Relaxed crystal structures

Zr2AuSb3 (P-4m2), relaxed in r2SCAN+rVV10:
{"group": "P-4m2", "cell": {"a": 3.984, "c": 8.626}, "sites": [["Zr", "2g", 0, 0.5, 0.268], ["Au", "1a", 0, 0, 0], ["Sb", "1b", 0.5, 0.5, 0], ["Sb", "2g", 0, 0.5, 0.6231]]}

Zr2AuSb3 (P-4m2), relaxed in r2SCAN+rVV10:
{"group": "P-4m2", "cell": {"a": 3.945, "c": 9.875}, "sites": [["Zr", "2g", 0, 0.5, 0.2225], ["Au", "1d", 0, 0, 0.5], ["Sb", "1b", 0.5, 0.5, 0], ["Sb", "2g", 0, 0.5, 0.6882]]}

Zr2AuSb4 (P-4m2), no spin, relaxed in r2SCAN+rVV10:
{"group": "P-4m2", "cell": {"a": 4.208, "c": 9.427}, "sites": [["Zr", "2g", 0, 0.5, 0.2353], ["Au", "1d", 0, 0, 0.5], ["Sb", "1a", 0, 0, 0], ["Sb", "1b", 0.5, 0.5, 0], ["Sb", "2g", 0, 0.5, 0.676]]}

InSb (F-43m), relaxed in LDA:
{"group": "F-43m", "cell": {"a": 6.45}, "sites": [["In", "4a", 0, 0, 0], ["Sb", "4c", 0.25, 0.25, 0.25]]}
